Relaxed structures: P6422 TaSi2(10-10) on Pnma CaZrO3(001)

3 cells of TaSi2(10-10) on 2 of CaZrO3(001), with [1-21-3] along [010]; the film is strained by +0.6% and −2.2% in the plane and +0.4% along its normal. The learned potential PET-MAD placed the film on the substrate, for up to three pairs of terminations. DFT then relaxed up to 6 Å on each side of the interface, with the rest of the substrate held and the rest of the film rigid, and the same atoms of each slab alone.

The strained slab of P6422 TaSi2(10-10) alone (54 Si and 27 Ta atoms), relaxed in r2SCAN+rVV10:
81
Lattice="0 7.9986 0 -11.5311 0 0 0 0 25.6" pbc="T T F"
Ta -10.777 1.358 7.138
Ta -3.09 4.025 7.138
Ta -6.934 6.691 7.138
Si -1.371 0.125 7.493
Si -8.654 2.594 7.493
Si -5.215 2.792 7.493
Si -0.967 5.26 7.493
Si -9.058 5.457 7.493
Si -4.81 7.926 7.493
Si -8.856 0.024 8.188
Si -1.169 2.691 8.188
Si -5.013 5.357 8.188
Ta -6.654 1.174 8.968
Ta -3.371 1.543 8.968
Ta -10.498 3.84 8.968
Ta -7.215 4.209 8.968
Ta -2.811 6.506 8.968
Ta -11.058 6.875 8.968
Si -10.778 1.358 9.757
Si -3.091 4.025 9.757
Si -6.935 6.691 9.757
Si -1.411 0.208 10.348
Si -8.613 2.509 10.348
Si -5.255 2.874 10.348
Si -0.926 5.175 10.348
Si -9.099 5.54 10.348
Si -4.77 7.842 10.347
Ta -8.857 0.026 11.037
Ta -1.169 2.692 11.037
Ta -5.013 5.358 11.037
Si -6.578 1.127 11.672
Si -3.447 1.591 11.672
Si -10.422 3.793 11.672
Si -7.291 4.257 11.672
Si -2.735 6.459 11.672
Si -11.135 6.923 11.672
Si -10.779 1.358 12.372
Si -3.091 4.025 12.372
Si -6.935 6.691 12.372
Ta -1.491 0.235 13.107
Ta -8.535 2.483 13.105
Ta -5.334 2.901 13.107
Ta -0.848 5.149 13.105
Ta -9.178 5.567 13.107
Ta -4.692 7.815 13.105
Si -8.856 0.027 13.878
Si -1.168 2.693 13.878
Si -5.012 5.359 13.878
Si -6.667 1.15 14.491
Si -3.361 1.567 14.491
Si -10.511 3.816 14.491
Si -7.205 4.234 14.491
Si -2.824 6.482 14.491
Si -11.049 6.9 14.491
Ta -10.78 1.358 15.149
Ta -3.092 4.024 15.149
Ta -6.936 6.69 15.149
Si -1.554 0.271 15.769
Si -8.473 2.442 15.77
Si -5.398 2.938 15.769
Si -0.785 5.108 15.77
Si -9.241 5.604 15.769
Si -4.629 7.774 15.77
Si -8.857 0.023 16.576
Si -1.169 2.69 16.576
Si -5.013 5.356 16.576
Ta -6.568 1.111 17.195
Ta -3.462 1.603 17.195
Ta -10.412 3.777 17.195
Ta -7.305 4.27 17.195
Ta -2.724 6.443 17.195
Ta -11.149 6.936 17.195
Si -10.778 1.355 17.929
Si -3.091 4.021 17.929
Si -6.934 6.687 17.929
Si -1.497 0.515 18.362
Si -8.53 2.207 18.368
Si -5.341 3.181 18.362
Si -0.843 4.873 18.368
Si -9.185 5.847 18.362
Si -4.687 7.539 18.368

The interface (28 Ca, 84 O, 54 Si, 27 Ta and 28 Zr atoms), relaxed in r2SCAN+rVV10:
221
Lattice="0 7.9986 0 -11.5311 0 0 0 0 44.8" pbc="T T F"
O -9.502 0.068 6.684
O -3.737 0.068 6.684
O -9.501 3.935 6.686
O -3.736 3.935 6.686
O -5.988 6.001 6.875
O -0.222 6.001 6.875
Ca -8.358 6.002 7.193
Ca -2.593 6.002 7.193
Ca -8.416 2.001 7.407
Ca -2.65 2.001 7.407
O -6.036 2.001 7.473
O -0.271 2.001 7.473
Zr -11.254 4.067 7.513
Zr -5.488 4.067 7.513
Zr -11.253 7.933 7.512
Zr -5.488 7.933 7.512
O -7.439 4.366 8.615
O -1.674 4.366 8.615
O -7.438 7.634 8.616
O -1.673 7.634 8.616
O -10.501 4.343 9.318
O -4.735 4.343 9.318
O -10.501 7.654 9.317
O -4.735 7.654 9.317
O -8.932 2 9.64
O -3.167 2 9.64
Zr -8.607 0.001 10.246
Zr -2.842 0.001 10.246
Zr -8.607 3.998 10.247
Zr -2.842 3.998 10.247
Ca -6.085 5.999 10.23
Ca -0.319 5.999 10.23
Ca -11.206 2 10.404
Ca -5.441 2 10.404
O -8.41 5.999 10.859
O -2.644 5.999 10.859
O -6.944 0.486 11.401
O -1.178 0.486 11.401
O -6.945 3.514 11.402
O -1.179 3.514 11.402
O -9.799 0.454 11.966
O -4.034 0.454 11.966
O -9.799 3.545 11.966
O -4.034 3.545 11.966
O -11.292 5.999 12.465
O -5.527 5.999 12.465
Ca -8.346 2 12.988
Ca -2.581 2 12.988
Zr -5.766 0 13.062
Zr 0 0 13.062
Zr -5.766 3.999 13.062
Zr 0 3.999 13.062
Ca -8.95 5.999 13.137
Ca -3.185 5.999 13.137
O -6.004 2 13.66
O -0.239 2 13.66
O -7.497 4.454 14.159
O -1.732 4.454 14.159
O -7.497 7.544 14.159
O -1.732 7.544 14.159
O -10.38 4.454 14.752
O -4.615 4.454 14.752
O -10.38 7.544 14.752
O -4.615 7.544 14.752
O -8.887 2 15.251
O -3.122 2 15.251
Zr -8.648 0 15.848
Zr -2.883 0 15.848
Zr -8.648 3.999 15.848
Zr -2.883 3.999 15.848
Ca -6.067 5.999 15.774
Ca -0.302 5.999 15.774
Ca -11.229 2 15.923
Ca -5.464 2 15.923
O -8.409 5.999 16.446
O -2.644 5.999 16.446
O -6.916 0.454 16.945
O -1.151 0.454 16.945
O -6.916 3.545 16.945
O -1.151 3.545 16.945
O -9.799 0.454 17.538
O -4.034 0.454 17.538
O -9.799 3.545 17.538
O -4.034 3.545 17.538
O -11.292 5.999 18.037
O -5.527 5.999 18.037
Zr -5.766 0 18.634
Zr 0 0 18.634
Ca -8.346 2 18.559
Ca -2.581 2 18.559
Zr -5.766 3.999 18.634
Zr 0 3.999 18.634
Ca -8.95 5.999 18.709
Ca -3.185 5.999 18.709
O -6.004 2 19.232
O -0.239 2 19.232
O -7.497 4.454 19.731
O -1.732 4.454 19.731
O -7.497 7.544 19.731
O -1.732 7.544 19.731
O -10.352 4.449 20.313
O -4.578 4.458 20.31
O -4.572 7.515 20.301
O -10.353 7.58 20.314
O -3.13 1.993 20.818
O -8.815 1.997 20.863
Ca -0.316 6.032 21.249
Zr -2.885 0.006 21.432
Ca -11.147 1.935 21.414
Zr -8.635 3.998 21.44
Zr -2.893 3.99 21.416
Ca -6.053 5.998 21.39
Zr -8.638 7.986 21.448
Ca -5.473 2.022 21.51
O -8.451 6.001 22.013
O -2.627 5.981 22.032
O -0.997 0.374 22.328
O -1.018 3.479 22.341
O -6.78 0.23 22.391
O -6.765 3.832 22.37
O -4.089 0.504 23.078
O -4.078 3.51 23.096
O -9.753 0.406 23.194
O -9.717 3.553 23.197
O -11.268 5.963 23.512
O -5.481 6.026 23.793
Zr -0.152 4.027 24.031
Zr -5.805 0.069 24.126
Zr -0.172 7.903 24.142
Zr -5.802 3.976 24.153
Ca -8.95 5.963 24.207
Ca -3.082 5.978 24.326
O -6.288 2.012 24.402
Ca -2.729 2.034 24.362
Ca -8.647 1.956 24.509
O -1.859 4.174 24.842
O -1.965 7.875 24.808
O -0.011 1.998 25.012
O -7.703 4.214 25.165
O -7.633 7.588 25.212
Si -4.226 4.536 26.69
Si -11.364 6.658 26.723
Si -4.048 1.23 26.819
Si -0.123 1.991 26.754
Si -7.734 4.103 26.84
Si -7.779 7.399 26.883
Si -0.091 4.346 27.473
Si -3.987 6.907 27.459
Si -7.854 1.752 27.569
Ta -1.747 0.186 28.114
Ta -2.372 3.105 28.131
Ta -10.023 0.499 28.184
Ta -5.622 2.866 28.228
Ta -9.385 5.542 28.209
Ta -6.211 5.813 28.262
Si -5.88 0.336 28.776
Si -2.044 5.647 28.761
Si -9.748 3.02 28.858
Si -3.737 1.456 29.543
Si -4.192 4.522 29.542
Si -11.432 6.801 29.527
Si -0.384 1.839 29.558
Si -7.578 4.154 29.629
Si -8.046 7.197 29.624
Ta -7.813 1.677 30.243
Ta -0.133 4.327 30.224
Ta -3.983 6.988 30.24
Si -1.708 0.081 30.847
Si -2.402 3.223 30.842
Si -10.093 0.57 30.859
Si -5.54 2.754 30.882
Si -9.403 5.429 30.881
Si -6.24 5.91 30.894
Si -5.894 0.339 31.539
Si -9.745 2.997 31.528
Si -2.049 5.655 31.514
Ta -3.652 1.455 32.3
Ta -0.451 1.873 32.303
Ta -7.496 4.121 32.3
Ta -4.295 4.539 32.303
Ta -11.34 6.787 32.3
Ta -8.139 7.205 32.303
Si -7.817 1.666 33.071
Si -0.13 4.332 33.071
Si -3.973 6.998 33.071
Si -1.782 0.147 33.706
Si -10.011 0.516 33.705
Si -5.626 2.813 33.706
Si -2.324 3.182 33.705
Si -9.47 5.479 33.706
Si -6.167 5.848 33.705
Ta -5.896 0.331 34.337
Ta -9.74 2.997 34.337
Ta -2.053 5.664 34.337
Si -3.633 1.423 35.032
Si -0.471 1.903 35.03
Si -7.477 4.089 35.032
Si -4.315 4.57 35.03
Si -11.32 6.755 35.032
Si -8.159 7.236 35.03
Si -7.816 1.663 35.613
Si -0.129 4.329 35.613
Si -3.972 6.995 35.613
Ta -1.746 0.114 36.407
Ta -10.048 0.551 36.404
Ta -5.59 2.78 36.407
Ta -2.36 3.217 36.404
Ta -9.433 5.446 36.407
Ta -6.204 5.883 36.404
Si -5.898 0.33 37.208
Si -9.742 2.996 37.208
Si -2.054 5.662 37.208
Si -3.554 1.452 37.874
Si -0.545 1.884 37.87
Si -7.398 4.119 37.874
Si -4.389 4.55 37.87
Si -11.241 6.785 37.874
Si -8.232 7.216 37.87
Ta -7.819 1.669 38.209
Ta -0.132 4.335 38.209
Ta -3.975 7.001 38.209

The strained slab of P6422 TaSi2(10-10) alone (54 Si and 27 Ta atoms), relaxed in r2SCAN+rVV10:
81
Lattice="0 7.9986 0 -11.5311 0 0 0 0 25.6" pbc="T T F"
Si -3.916 1.319 7.124
Si -0.182 1.984 7.125
Si -7.76 3.985 7.124
Si -4.026 4.651 7.125
Si -0.072 6.651 7.125
Si -7.87 7.317 7.125
Si -7.816 1.651 7.704
Si -0.128 4.317 7.703
Si -3.972 6.984 7.704
Ta -1.769 0.165 8.36
Ta -10.018 0.471 8.361
Ta -5.613 2.831 8.36
Ta -2.33 3.137 8.361
Ta -9.457 5.497 8.36
Ta -6.174 5.803 8.361
Si -5.893 0.318 9.043
Si -9.736 2.984 9.043
Si -2.049 5.65 9.043
Si -3.729 1.458 9.747
Si -0.371 1.843 9.747
Si -7.572 4.124 9.747
Si -4.215 4.509 9.747
Si -11.416 6.79 9.747
Si -8.058 7.176 9.747
Ta -7.815 1.65 10.455
Ta -0.128 4.316 10.455
Ta -3.971 6.982 10.455
Si -1.7 0.071 11.061
Si -10.084 0.561 11.062
Si -5.544 2.737 11.061
Si -2.397 3.227 11.062
Si -9.388 5.404 11.061
Si -6.24 5.893 11.062
Si -5.893 0.317 11.74
Si -9.737 2.983 11.74
Si -2.05 5.649 11.74
Ta -3.649 1.439 12.493
Ta -0.448 1.858 12.495
Ta -7.493 4.105 12.493
Ta -4.292 4.524 12.495
Ta -11.336 6.772 12.493
Ta -8.135 7.19 12.495
Si -7.814 1.65 13.263
Si -0.126 4.316 13.263
Si -3.97 6.983 13.263
Si -1.779 0.131 13.899
Si -10.008 0.5 13.898
Si -5.623 2.797 13.899
Si -2.321 3.166 13.898
Si -9.467 5.464 13.899
Si -6.164 5.833 13.898
Ta -5.893 0.316 14.529
Ta -9.737 2.982 14.529
Ta -2.05 5.648 14.529
Si -3.63 1.407 15.224
Si -0.468 1.888 15.222
Si -7.474 4.073 15.224
Si -4.312 4.554 15.222
Si -11.317 6.74 15.224
Si -8.155 7.22 15.222
Si -7.813 1.647 15.805
Si -0.125 4.314 15.805
Si -3.969 6.98 15.805
Ta -1.743 0.098 16.599
Ta -10.044 0.535 16.596
Ta -5.586 2.764 16.599
Ta -2.357 3.202 16.596
Ta -9.43 5.431 16.599
Ta -6.201 5.868 16.596
Si -5.895 0.314 17.401
Si -9.739 2.98 17.401
Si -2.051 5.647 17.401
Si -3.551 1.437 18.066
Si -0.542 1.868 18.062
Si -7.394 4.103 18.066
Si -4.385 4.535 18.062
Si -11.238 6.769 18.066
Si -8.229 7.201 18.062
Ta -7.816 1.653 18.401
Ta -0.129 4.32 18.401
Ta -3.972 6.986 18.401
